Relaxed structures from a DFT study of an adlayer of CH3O on Al/Rh-terminated RhAl(110)

They can include metastable forms and reference structures, such as a clean host or a free molecule. Learned potentials proposed many of the starting structures, and made any amorphous part.

A slab (Al32C6H18O6Rh32), relaxed in rev-vdW-DF2 with the first 32 atoms held:
94
Lattice="10.3569 0 0 -3.4523 9.7646 0 0 0 25" pbc="T T F"
Rh 0.863 1.221 6
Al 3.452 1.221 6
Rh 6.042 1.221 6
Al 8.631 1.221 6
Al 0 3.662 6
Rh 2.589 3.662 6
Al 5.178 3.662 6
Rh 7.768 3.662 6
Rh -0.863 6.103 6
Al 1.726 6.103 6
Rh 4.315 6.103 6
Al 6.905 6.103 6
Al -1.726 8.544 6
Rh 0.863 8.544 6
Al 3.452 8.544 6
Rh 6.042 8.544 6
Al 0 0 8.114
Rh 2.589 0 8.114
Al 5.178 0 8.114
Rh 7.768 0 8.114
Rh -0.863 2.441 8.114
Al 1.726 2.441 8.114
Rh 4.315 2.441 8.114
Al 6.905 2.441 8.114
Al -1.726 4.882 8.114
Rh 0.863 4.882 8.114
Al 3.452 4.882 8.114
Rh 6.042 4.882 8.114
Rh -2.589 7.324 8.114
Al 0 7.324 8.114
Rh 2.589 7.324 8.114
Al 5.179 7.324 8.114
Rh 0.88 1.209 10.167
Al 3.462 1.219 10.2
Rh 6.058 1.211 10.235
Al 8.628 1.23 10.214
Al -0.008 3.663 10.194
Rh 2.584 3.666 10.206
Al 5.171 3.652 10.214
Rh -0.885 6.116 10.232
Al 1.736 6.11 10.203
Rh 4.322 6.09 10.17
Al 6.907 6.095 10.209
Al -1.72 8.535 10.21
Al 3.44 8.54 10.224
Rh 6.029 8.565 10.159
Rh 7.771 3.659 10.271
Rh 0.864 8.541 10.258
Rh 0.919 4.849 12.127
Rh 2.506 0.065 12.197
Rh -0.784 2.401 12.191
Rh 4.382 2.372 12.167
Rh 5.905 4.933 12.196
Rh 2.631 7.282 12.199
Rh 7.722 7.351 12.187
Rh 4.44 9.69 12.218
Al 5.195 7.312 12.324
Al 0.027 0.002 12.392
Al 1.751 2.469 12.45
Al 8.616 4.9 12.529
Al -0.013 7.327 12.542
Al 6.913 2.427 12.559
Al 1.774 9.744 12.567
Al 3.423 4.862 12.917
O 6.545 0.908 13.818
O 2.892 3.186 13.846
O 7.515 3.851 13.789
O -0.523 5.854 13.778
O 0.582 8.743 13.792
O 3.116 5.909 14.379
H 4.935 6.766 14.985
C -0.097 5.502 15.118
C 6.987 0.658 15.169
C 2.927 2.896 15.25
C 7.145 4.128 15.157
H -0.186 4.411 15.241
H 0.956 5.791 15.244
C 0.339 8.891 15.206
H 8.006 1.054 15.298
H 6.127 3.751 15.338
H 7.155 5.216 15.322
H 2.392 1.953 15.443
C 3.978 6.367 15.389
H -0.695 8.587 15.43
H 3.549 9.339 15.353
H 3.927 0.179 15.491
H 3.972 2.796 15.584
H 7.851 3.636 15.844
H 2.445 3.717 15.804
H 1.045 8.262 15.77
H 6.302 1.149 15.88
H -0.738 6.013 15.855
H 3.492 7.175 15.966
H 4.238 5.555 16.099

A slab (Al32C6H18O6Rh32), relaxed in rev-vdW-DF2 with the first 32 atoms held:
94
Lattice="10.3569 0 0 -3.4523 9.7646 0 0 0 25" pbc="T T F"
Rh 0.863 1.221 6
Al 3.452 1.221 6
Rh 6.042 1.221 6
Al 8.631 1.221 6
Al 0 3.662 6
Rh 2.589 3.662 6
Al 5.178 3.662 6
Rh 7.768 3.662 6
Rh -0.863 6.103 6
Al 1.726 6.103 6
Rh 4.315 6.103 6
Al 6.905 6.103 6
Al -1.726 8.544 6
Rh 0.863 8.544 6
Al 3.452 8.544 6
Rh 6.042 8.544 6
Al 0 0 8.114
Rh 2.589 0 8.114
Al 5.178 0 8.114
Rh 7.768 0 8.114
Rh -0.863 2.441 8.114
Al 1.726 2.441 8.114
Rh 4.315 2.441 8.114
Al 6.905 2.441 8.114
Al -1.726 4.882 8.114
Rh 0.863 4.882 8.114
Al 3.452 4.882 8.114
Rh 6.042 4.882 8.114
Rh -2.589 7.324 8.114
Al 0 7.324 8.114
Rh 2.589 7.324 8.114
Al 5.179 7.324 8.114
Rh 0.828 1.228 10.241
Al 3.439 1.227 10.209
Rh 6.007 1.227 10.241
Al 8.617 1.227 10.209
Al -0.005 3.661 10.218
Rh 2.583 3.669 10.183
Al 5.173 3.66 10.218
Rh 7.762 3.668 10.183
Rh -0.822 6.09 10.238
Al 1.739 6.106 10.199
Rh 4.356 6.09 10.239
Al 6.918 6.106 10.199
Al -1.729 8.543 10.18
Al 3.45 8.543 10.18
Rh 0.85 8.552 10.209
Rh 6.028 8.552 10.209
Rh -2.601 7.358 12.134
Rh 2.578 7.358 12.134
Rh 2.508 0.031 12.154
Rh 7.687 0.03 12.155
Rh 4.149 2.55 12.226
Rh 9.327 2.55 12.225
Rh 0.995 4.801 12.223
Rh 6.174 4.8 12.222
Al 1.63 2.396 12.458
Al 6.808 2.395 12.458
Al -1.677 4.961 12.461
Al 3.501 4.961 12.461
Al 0.026 7.335 12.544
Al 5.205 7.333 12.543
Al 1.675 9.748 12.599
Al 6.853 9.749 12.599
O 0.407 1.489 13.796
O 5.587 1.487 13.796
O -0.475 5.888 13.774
O 4.704 5.885 13.773
O 0.386 8.795 13.837
O 5.567 8.792 13.836
C -0.196 9.036 15.13
C 4.992 9.023 15.135
C 0.372 1.725 15.213
C 5.562 1.711 15.215
C 4.957 5.647 15.167
C -0.225 5.66 15.17
H -1.175 8.531 15.185
H 4.016 8.514 15.192
H 8.288 0.336 15.285
H 3.102 0.351 15.272
H -0.26 4.58 15.372
H 4.921 4.565 15.361
H 0.773 6.046 15.431
H 5.957 6.028 15.428
H 4.563 2.049 15.53
H -0.632 2.053 15.52
H 1.098 2.515 15.466
H 6.299 2.49 15.472
H 5.819 0.782 15.748
H 0.638 0.803 15.756
H -0.993 6.17 15.776
H 4.191 6.153 15.779
H 0.469 8.648 15.921
H 5.663 8.631 15.918

A slab (Al32C6H18O6Rh32), relaxed in rev-vdW-DF2 with the first 32 atoms held:
94
Lattice="10.3569 0 0 -3.4523 9.7646 0 0 0 25" pbc="T T F"
Rh 0.863 1.221 6
Al 3.452 1.221 6
Rh 6.042 1.221 6
Al 8.631 1.221 6
Al 0 3.662 6
Rh 2.589 3.662 6
Al 5.178 3.662 6
Rh 7.768 3.662 6
Rh -0.863 6.103 6
Al 1.726 6.103 6
Rh 4.315 6.103 6
Al 6.905 6.103 6
Al -1.726 8.544 6
Rh 0.863 8.544 6
Al 3.452 8.544 6
Rh 6.042 8.544 6
Al 0 0 8.114
Rh 2.589 0 8.114
Al 5.178 0 8.114
Rh 7.768 0 8.114
Rh -0.863 2.441 8.114
Al 1.726 2.441 8.114
Rh 4.315 2.441 8.114
Al 6.905 2.441 8.114
Al -1.726 4.882 8.114
Rh 0.863 4.882 8.114
Al 3.452 4.882 8.114
Rh 6.042 4.882 8.114
Rh -2.589 7.324 8.114
Al 0 7.324 8.114
Rh 2.589 7.324 8.114
Al 5.179 7.324 8.114
Rh 0.875 1.208 10.213
Al 3.458 1.218 10.197
Rh 6.014 1.24 10.242
Al 8.626 1.232 10.184
Al -0.004 3.66 10.202
Rh 2.572 3.673 10.169
Al 5.175 3.658 10.22
Rh 7.746 3.677 10.24
Rh -0.841 6.087 10.239
Al 1.73 6.106 10.22
Rh 4.333 6.091 10.17
Al 6.91 6.104 10.203
Al -1.721 8.532 10.184
Rh 0.892 8.523 10.244
Al 3.448 8.546 10.197
Rh 6.031 8.556 10.213
Rh 7.806 0.002 12.141
Rh 9.429 2.476 12.145
Rh -2.518 7.285 12.148
Rh -0.895 9.758 12.14
Rh 4.229 2.471 12.199
Rh 0.97 4.782 12.221
Rh 5.938 4.979 12.221
Rh 2.682 7.287 12.2
Al 3.454 4.879 12.397
Al 5.18 0.001 12.539
Al 1.688 2.376 12.467
Al 5.223 7.387 12.466
Al 0.002 0.001 12.611
Al 6.868 2.483 12.568
Al -1.725 4.881 12.602
Al 0.04 7.278 12.569
O 6.297 1.044 13.817
O 7.346 3.96 13.841
O -0.432 5.788 13.841
O 6.333 8.337 13.848
O 0.65 8.693 13.822
O 0.604 1.412 13.855
C 6.725 0.729 15.155
C 6.995 4.178 15.22
C -0.077 5.549 15.215
C 0.246 8.996 15.171
H 3.695 0.323 15.315
H 7.747 1.109 15.309
C 0.558 1.64 15.271
C 6.405 8.095 15.26
H -0.772 8.611 15.341
H 3.276 9.4 15.289
H 5.952 3.865 15.387
H -0.171 4.476 15.436
H 0.966 5.861 15.383
H 1.063 2.591 15.504
H 7.093 5.246 15.459
H 5.918 7.135 15.491
H -0.488 1.696 15.615
H 7.456 8.053 15.587
H 1.072 0.826 15.806
H 5.886 8.897 15.811
H 6.046 1.194 15.89
H 7.668 3.596 15.873
H -0.749 6.118 15.879
H 0.939 8.527 15.889

A slab (Al32C6H18O6Rh32), relaxed in rev-vdW-DF2 with the first 32 atoms held:
94
Lattice="10.3569 0 0 -3.4523 9.7646 0 0 0 25" pbc="T T F"
Rh 0.863 1.221 6
Al 3.452 1.221 6
Rh 6.042 1.221 6
Al 8.631 1.221 6
Al 0 3.662 6
Rh 2.589 3.662 6
Al 5.178 3.662 6
Rh 7.768 3.662 6
Rh -0.863 6.103 6
Al 1.726 6.103 6
Rh 4.315 6.103 6
Al 6.905 6.103 6
Al -1.726 8.544 6
Rh 0.863 8.544 6
Al 3.452 8.544 6
Rh 6.042 8.544 6
Al 0 0 8.114
Rh 2.589 0 8.114
Al 5.178 0 8.114
Rh 7.768 0 8.114
Rh -0.863 2.441 8.114
Al 1.726 2.441 8.114
Rh 4.315 2.441 8.114
Al 6.905 2.441 8.114
Al -1.726 4.882 8.114
Rh 0.863 4.882 8.114
Al 3.452 4.882 8.114
Rh 6.042 4.882 8.114
Rh -2.589 7.324 8.114
Al 0 7.324 8.114
Rh 2.589 7.324 8.114
Al 5.179 7.324 8.114
Rh 0.827 1.25 10.238
Al 3.44 1.213 10.197
Rh 6.035 1.214 10.176
Al 8.628 1.22 10.219
Rh 2.626 3.633 10.238
Al 0.012 3.669 10.197
Al 5.182 3.663 10.219
Rh 7.774 3.668 10.176
Rh -0.859 6.115 10.211
Al 1.74 6.096 10.186
Rh 4.331 6.088 10.246
Al 6.902 6.112 10.201
Rh 0.86 8.532 10.211
Al 3.455 8.535 10.201
Al -1.74 8.552 10.186
Rh 6.026 8.559 10.246
Rh 2.532 0.007 12.138
Rh 0.921 4.875 12.137
Rh 7.639 0.061 12.206
Rh 4.42 2.335 12.208
Rh 9.39 2.548 12.208
Rh 6.17 4.822 12.206
Rh 2.658 7.265 12.166
Rh 7.7 7.382 12.166
Al 6.905 2.441 12.385
Al -1.67 4.951 12.435
Al 1.671 9.696 12.435
Al 0 7.324 12.524
Al 10.332 0.033 12.622
Al 1.726 2.441 12.562
Al 3.478 4.85 12.622
Al 5.179 7.324 12.595
O 0.432 1.643 13.836
O 3.021 3.242 13.836
O -1.14 6.329 13.777
O 1.143 8.316 13.777
O 4.758 5.796 13.851
O 5.6 8.852 13.851
C 0.105 2.151 15.147
C 3.349 2.738 15.147
H 3.018 1.689 15.219
H 0.437 3.199 15.216
C 5.112 5.612 15.233
C -1.432 6.426 15.179
C 1.441 8.216 15.177
C 5.249 9.038 15.234
H 9.375 2.121 15.299
H 4.437 2.768 15.298
H 8.297 0.284 15.387
H 5.517 4.602 15.387
H 8.034 5.822 15.404
H 1.639 7.164 15.441
H -1.629 7.477 15.446
H 2.333 8.82 15.4
H 5.88 6.345 15.515
H 4.48 8.306 15.517
H -0.581 6.046 15.767
H 0.592 8.594 15.771
H 0.61 1.547 15.92
H 2.845 3.343 15.92
H 4.221 5.755 15.87
H 6.14 8.895 15.87

A slab (Al32C7H21O7Rh32), relaxed in rev-vdW-DF2 with the first 32 atoms held:
99
Lattice="10.3569 0 0 -3.4523 9.7646 0 0 0 25" pbc="T T F"
Rh 0.863 1.221 6
Al 3.452 1.221 6
Rh 6.042 1.221 6
Al 8.631 1.221 6
Al 0 3.662 6
Rh 2.589 3.662 6
Al 5.178 3.662 6
Rh 7.768 3.662 6
Rh -0.863 6.103 6
Al 1.726 6.103 6
Rh 4.315 6.103 6
Al 6.905 6.103 6
Al -1.726 8.544 6
Rh 0.863 8.544 6
Al 3.452 8.544 6
Rh 6.042 8.544 6
Al 0 0 8.114
Rh 2.589 0 8.114
Al 5.178 0 8.114
Rh 7.768 0 8.114
Rh -0.863 2.441 8.114
Al 1.726 2.441 8.114
Rh 4.315 2.441 8.114
Al 6.905 2.441 8.114
Al -1.726 4.882 8.114
Rh 0.863 4.882 8.114
Al 3.452 4.882 8.114
Rh 6.042 4.882 8.114
Rh -2.589 7.324 8.114
Al 0 7.324 8.114
Rh 2.589 7.324 8.114
Al 5.179 7.324 8.114
Rh 0.875 1.213 10.212
Al 3.461 1.221 10.188
Rh 6.053 1.213 10.242
Al 8.625 1.227 10.2
Al -0.01 3.655 10.181
Rh 2.585 3.665 10.209
Al 5.169 3.659 10.218
Rh 7.752 3.673 10.236
Rh -0.894 6.123 10.244
Al 1.737 6.104 10.201
Rh 4.322 6.094 10.173
Al 6.902 6.1 10.216
Al -1.717 8.54 10.198
Rh 0.89 8.523 10.229
Al 3.441 8.539 10.227
Rh 6.03 8.564 10.159
Rh 2.566 0.034 12.14
Rh 0.899 4.823 12.108
Rh 4.34 2.4 12.158
Rh 9.417 2.488 12.151
Rh 5.887 4.954 12.21
Rh 2.604 7.285 12.206
Rh 7.699 7.393 12.191
Rh 4.43 9.711 12.212
Al 5.179 7.335 12.321
Al 0.037 0.047 12.456
Al 0 7.318 12.534
Al 1.695 2.428 12.619
Al 6.884 2.473 12.585
Al 8.588 4.902 12.556
Al 1.766 9.737 12.569
Al 3.393 4.853 12.883
O 6.388 1.006 13.835
O 0.465 1.397 13.831
O 7.341 4.016 13.83
O -0.643 5.945 13.8
O 0.543 8.741 13.808
O 2.848 3.246 13.933
O 3.044 5.997 14.281
H 4.83 6.88 14.947
C -0.2 5.611 15.136
C 6.615 0.878 15.25
C 0.109 1.35 15.22
C 7.001 4.366 15.183
H 0.86 5.884 15.24
C 0.162 8.917 15.183
H 9.526 0.791 15.335
C 3.004 3.089 15.347
H -0.304 4.524 15.281
H 7.034 5.461 15.297
C 3.835 6.535 15.309
H -0.871 8.559 15.324
H 3.663 0.218 15.444
H 5.982 4.019 15.407
H 7.523 1.431 15.529
H 3.292 9.581 15.509
H 2.791 2.052 15.638
H -0.022 2.371 15.613
H 4.038 3.334 15.635
H 0.898 0.838 15.796
H 5.759 1.292 15.808
H 3.325 7.406 15.762
H 0.844 8.35 15.837
H 2.317 3.769 15.879
H 7.712 3.896 15.884
H -0.817 6.139 15.881
H 4.014 5.791 16.111

A slab (Al32C7H21O7Rh32), relaxed in rev-vdW-DF2 with the first 32 atoms held:
99
Lattice="10.3569 0 0 -3.4523 9.7646 0 0 0 25" pbc="T T F"
Rh 0.863 1.221 6
Al 3.452 1.221 6
Rh 6.042 1.221 6
Al 8.631 1.221 6
Al 0 3.662 6
Rh 2.589 3.662 6
Al 5.178 3.662 6
Rh 7.768 3.662 6
Rh -0.863 6.103 6
Al 1.726 6.103 6
Rh 4.315 6.103 6
Al 6.905 6.103 6
Al -1.726 8.544 6
Rh 0.863 8.544 6
Al 3.452 8.544 6
Rh 6.042 8.544 6
Al 0 0 8.114
Rh 2.589 0 8.114
Al 5.178 0 8.114
Rh 7.768 0 8.114
Rh -0.863 2.441 8.114
Al 1.726 2.441 8.114
Rh 4.315 2.441 8.114
Al 6.905 2.441 8.114
Al -1.726 4.882 8.114
Rh 0.863 4.882 8.114
Al 3.452 4.882 8.114
Rh 6.042 4.882 8.114
Rh -2.589 7.324 8.114
Al 0 7.324 8.114
Rh 2.589 7.324 8.114
Al 5.179 7.324 8.114
Rh 0.831 1.246 10.232
Al 3.447 1.211 10.203
Rh 6.036 1.214 10.178
Al 8.607 1.229 10.219
Rh 2.63 3.631 10.24
Al 5.196 3.646 10.22
Al 0.008 3.67 10.189
Rh 7.771 3.665 10.168
Rh -0.857 6.119 10.208
Al 1.741 6.096 10.18
Rh 4.328 6.091 10.238
Al 6.904 6.11 10.193
Rh 0.86 8.53 10.212
Al 3.453 8.541 10.207
Al -1.739 8.555 10.186
Rh 6.022 8.563 10.248
Rh 0.92 4.88 12.121
Rh -0.913 9.762 12.143
Rh 7.62 0.089 12.201
Rh 4.454 2.323 12.2
Rh 9.37 2.548 12.169
Rh 6.182 4.804 12.169
Rh 2.655 7.253 12.159
Rh 7.714 7.373 12.153
Al -1.68 4.933 12.417
Al 1.729 2.437 12.539
Al -0.017 7.318 12.534
Al 1.675 9.692 12.456
Al 10.326 0.055 12.59
Al 3.509 4.844 12.603
Al 5.175 7.323 12.572
Al 6.917 2.461 12.976
O 0.445 1.649 13.81
O 2.985 3.314 13.789
O 4.79 5.809 13.823
O -1.094 6.233 13.777
O 1.173 8.238 13.771
O 5.665 8.828 13.804
O 7.038 2.675 14.756
C 0.082 2.202 15.1
C 3.265 2.92 15.148
C 1.515 8.018 15.149
H 9.345 2.234 15.196
H 0.457 3.237 15.157
C 5.243 5.61 15.181
C -1.361 6.216 15.193
C 5.449 8.984 15.218
H 2.975 1.865 15.282
H 4.336 3.019 15.342
H 5.699 4.615 15.275
H 1.627 6.938 15.333
H 8.63 0.257 15.437
H 8.158 5.533 15.393
H 6.005 6.364 15.418
H 2.468 8.521 15.367
H -1.616 7.232 15.534
H 4.63 8.326 15.54
H 5.954 1.091 15.6
H -0.472 5.858 15.736
H 2.695 3.555 15.848
H 0.727 8.431 15.801
H 6.369 8.719 15.768
H 0.533 1.598 15.904
C 6.591 1.959 15.87
H 4.392 5.719 15.875
H 7.439 1.576 16.474
H 6.001 2.605 16.552

A slab (Al32C7H21O7Rh32), relaxed in rev-vdW-DF2 with the first 32 atoms held:
99
Lattice="10.3569 0 0 -3.4523 9.7646 0 0 0 25" pbc="T T F"
Rh 0.863 1.221 6
Al 3.452 1.221 6
Rh 6.042 1.221 6
Al 8.631 1.221 6
Al 0 3.662 6
Rh 2.589 3.662 6
Al 5.178 3.662 6
Rh 7.768 3.662 6
Rh -0.863 6.103 6
Al 1.726 6.103 6
Rh 4.315 6.103 6
Al 6.905 6.103 6
Al -1.726 8.544 6
Rh 0.863 8.544 6
Al 3.452 8.544 6
Rh 6.042 8.544 6
Al 0 0 8.114
Rh 2.589 0 8.114
Al 5.178 0 8.114
Rh 7.768 0 8.114
Rh -0.863 2.441 8.114
Al 1.726 2.441 8.114
Rh 4.315 2.441 8.114
Al 6.905 2.441 8.114
Al -1.726 4.882 8.114
Rh 0.863 4.882 8.114
Al 3.452 4.882 8.114
Rh 6.042 4.882 8.114
Rh -2.589 7.324 8.114
Al 0 7.324 8.114
Rh 2.589 7.324 8.114
Al 5.179 7.324 8.114
Rh 0.878 1.198 10.202
Al 3.46 1.212 10.199
Rh 6.034 1.223 10.228
Al 8.622 1.227 10.177
Al -0.004 3.656 10.188
Rh 2.586 3.662 10.17
Al 5.163 3.662 10.214
Rh 7.74 3.68 10.239
Rh -0.839 6.086 10.229
Al 1.751 6.095 10.226
Rh 4.327 6.096 10.175
Al 6.915 6.11 10.205
Al -1.71 8.534 10.199
Al 3.456 8.534 10.205
Rh 6.051 8.556 10.211
Rh 0.892 8.523 10.256
Rh 9.483 2.419 12.116
Rh 4.387 9.735 12.143
Rh 4.266 2.454 12.175
Rh 0.993 4.764 12.176
Rh 5.933 4.97 12.185
Rh 2.772 7.209 12.211
Rh -2.469 7.269 12.163
Rh -0.785 9.706 12.172
Al 1.719 2.383 12.399
Al 6.875 2.453 12.518
Al 5.272 7.369 12.458
Al 0.031 0.024 12.583
Al 8.635 4.858 12.579
Al 0.067 7.231 12.564
Al 1.75 9.727 12.552
Al 3.462 4.813 12.918
O 1.286 1.049 13.771
O 6.432 0.969 13.778
O 7.422 3.838 13.798
O -0.423 5.597 13.837
O 1.205 8.246 13.802
O 6.515 8.318 13.791
O 3.408 4.633 14.699
C 6.995 0.703 15.081
H 7.989 1.173 15.142
H -0.278 3.974 15.137
C -0.067 5.057 15.128
C 1.662 1.186 15.159
H 2.449 1.953 15.242
C 7.016 4.04 15.168
C 6.748 8.081 15.187
C 1.057 8.277 15.237
H 3.656 9.382 15.218
H 5.978 3.696 15.289
H 1.007 5.198 15.305
H 3.967 6.559 15.302
H 7.072 5.113 15.404
H -2.528 8.012 15.383
H 2.037 0.228 15.544
H 6.27 7.135 15.479
H 0.107 7.799 15.52
H 1.043 9.321 15.583
H 0.783 1.499 15.746
C 3.732 5.549 15.704
H 1.887 7.74 15.717
H 7.684 3.484 15.845
H 6.316 8.901 15.785
H 6.338 1.115 15.865
H -0.66 5.554 15.916
H 4.608 5.215 16.297
H 2.892 5.665 16.421

A slab (Al32C7H21O7Rh32), relaxed in rev-vdW-DF2 with the first 32 atoms held:
99
Lattice="10.3569 0 0 -3.4523 9.7646 0 0 0 25" pbc="T T F"
Rh 0.863 1.221 6
Al 3.452 1.221 6
Rh 6.042 1.221 6
Al 8.631 1.221 6
Al 0 3.662 6
Rh 2.589 3.662 6
Al 5.178 3.662 6
Rh 7.768 3.662 6
Rh -0.863 6.103 6
Al 1.726 6.103 6
Rh 4.315 6.103 6
Al 6.905 6.103 6
Al -1.726 8.544 6
Rh 0.863 8.544 6
Al 3.452 8.544 6
Rh 6.042 8.544 6
Al 0 0 8.114
Rh 2.589 0 8.114
Al 5.178 0 8.114
Rh 7.768 0 8.114
Rh -0.863 2.441 8.114
Al 1.726 2.441 8.114
Rh 4.315 2.441 8.114
Al 6.905 2.441 8.114
Al -1.726 4.882 8.114
Rh 0.863 4.882 8.114
Al 3.452 4.882 8.114
Rh 6.042 4.882 8.114
Rh -2.589 7.324 8.114
Al 0 7.324 8.114
Rh 2.589 7.324 8.114
Al 5.179 7.324 8.114
Rh 0.867 1.224 10.206
Al 3.461 1.217 10.191
Al 8.637 1.213 10.213
Al -0.002 3.666 10.182
Rh 2.604 3.652 10.213
Al 5.185 3.654 10.191
Rh 7.765 3.657 10.209
Al 1.721 6.104 10.182
Rh 4.314 6.098 10.206
Al 6.907 6.093 10.203
Al -1.716 8.546 10.203
Rh 0.867 8.548 10.209
Al 3.462 8.54 10.213
Rh 6.052 8.537 10.173
Rh 6.091 1.186 10.263
Rh -0.879 6.114 10.253
Rh -0.764 2.405 12.146
Rh 4.365 2.406 12.137
Rh 0.899 4.857 12.126
Rh 2.657 7.243 12.146
Rh 6.138 4.796 12.163
Rh 7.694 7.376 12.192
Rh 4.492 9.64 12.237
Rh -0.749 9.703 12.163
Al 0.098 0.029 12.465
Al 5.184 7.222 12.465
Al 1.778 2.43 12.617
Al 6.968 2.408 12.579
Al 3.48 4.837 12.617
Al -1.708 4.863 12.598
Al 0.024 7.313 12.598
Al 1.779 9.716 12.579
O 1.312 0.882 13.82
O 6.348 1.004 13.834
O 4.784 5.793 13.82
O 8.288 3.319 13.858
O 2.747 3.551 13.94
O -0.899 6.129 13.882
O 1.361 8.168 13.858
C 8.88 2.937 15.112
C 1.918 7.737 15.112
C 1.57 0.437 15.158
C 6.12 1.165 15.246
H 8.931 1.839 15.177
H -0.454 3.34 15.171
C 5.29 5.698 15.158
H 6.235 6.26 15.223
H 1.879 6.638 15.171
H 2.97 8.055 15.177
H -2.098 9.123 15.224
C -1.04 6.229 15.309
H 2.627 0.607 15.417
C 2.691 3.59 15.375
H 5.48 4.645 15.418
H 5.124 0.774 15.508
H 6.158 2.235 15.508
H -2.014 5.82 15.616
H -0.98 7.283 15.616
H 1.735 3.173 15.725
H 2.768 4.63 15.725
H 6.886 0.624 15.823
H 3.516 3.005 15.812
H -0.24 5.663 15.813
H 0.922 0.978 15.871
H 4.564 6.13 15.87
H 8.28 3.333 15.951
H 1.345 8.171 15.951

A slab (Al32C8H24O8Rh32), relaxed in rev-vdW-DF2 with the first 32 atoms held:
104
Lattice="10.3569 0 0 -3.4523 9.7646 0 0 0 25" pbc="T T F"
Rh 0.863 1.221 6
Al 3.452 1.221 6
Rh 6.042 1.221 6
Al 8.631 1.221 6
Al 0 3.662 6
Rh 2.589 3.662 6
Al 5.178 3.662 6
Rh 7.768 3.662 6
Rh -0.863 6.103 6
Al 1.726 6.103 6
Rh 4.315 6.103 6
Al 6.905 6.103 6
Al -1.726 8.544 6
Rh 0.863 8.544 6
Al 3.452 8.544 6
Rh 6.042 8.544 6
Al 0 0 8.114
Rh 2.589 0 8.114
Al 5.178 0 8.114
Rh 7.768 0 8.114
Rh -0.863 2.441 8.114
Al 1.726 2.441 8.114
Rh 4.315 2.441 8.114
Al 6.905 2.441 8.114
Al -1.726 4.882 8.114
Rh 0.863 4.882 8.114
Al 3.452 4.882 8.114
Rh 6.042 4.882 8.114
Rh -2.589 7.324 8.114
Al 0 7.324 8.114
Rh 2.589 7.324 8.114
Al 5.179 7.324 8.114
Rh 0.869 1.216 10.21
Al 3.456 1.215 10.192
Rh 6.056 1.21 10.215
Al 8.637 1.219 10.193
Al 0.003 3.656 10.193
Rh 2.604 3.651 10.216
Al 5.184 3.66 10.193
Rh 7.773 3.658 10.21
Rh -0.848 6.092 10.215
Al 1.732 6.101 10.193
Rh 4.321 6.099 10.21
Al 6.908 6.098 10.193
Al -1.72 8.543 10.193
Rh 0.869 8.54 10.21
Al 3.456 8.539 10.192
Rh 6.057 8.534 10.216
Rh 4.366 2.405 12.136
Rh 0.913 4.847 12.136
Rh -2.539 7.288 12.136
Rh 4.365 9.729 12.136
Rh -0.757 2.366 12.151
Rh 6.147 4.807 12.151
Rh 2.695 7.249 12.151
Rh -0.757 9.69 12.151
Al 1.778 2.405 12.622
Al 6.956 2.405 12.623
Al -1.675 4.846 12.622
Al 3.503 4.846 12.622
Al 0.051 7.287 12.622
Al 5.23 7.288 12.622
Al -3.401 9.728 12.622
Al 1.778 9.729 12.623
O 1.348 0.877 13.87
O 6.173 1.127 13.946
O 8.253 3.319 13.87
O 2.723 3.568 13.944
O 4.801 5.76 13.869
O -0.731 6.01 13.945
O 1.348 8.201 13.87
O 6.174 8.451 13.945
C 1.896 0.489 15.139
C 8.801 2.932 15.14
C 5.349 5.372 15.139
C 1.895 7.813 15.14
H 2.933 0.849 15.217
H 8.805 1.834 15.219
H -0.52 3.292 15.218
H 5.354 4.275 15.216
H 6.385 5.734 15.216
H 1.9 6.716 15.218
H 2.932 8.173 15.218
H -1.552 9.156 15.216
C 6.001 1.25 15.366
C 2.55 3.689 15.364
C -0.905 6.132 15.365
C 6 8.573 15.365
H 5.018 0.85 15.662
H 6.053 2.309 15.662
H 1.568 3.289 15.66
H 2.601 4.749 15.661
H -1.887 5.733 15.66
H -0.853 7.192 15.661
H 5.017 8.174 15.66
H 6.051 9.633 15.661
H 6.784 0.693 15.906
H 3.335 3.134 15.904
H -0.121 5.576 15.905
H 6.784 8.018 15.905
H 1.295 0.914 15.963
H 8.199 3.358 15.963
H 4.747 5.798 15.962
H 1.294 8.239 15.963
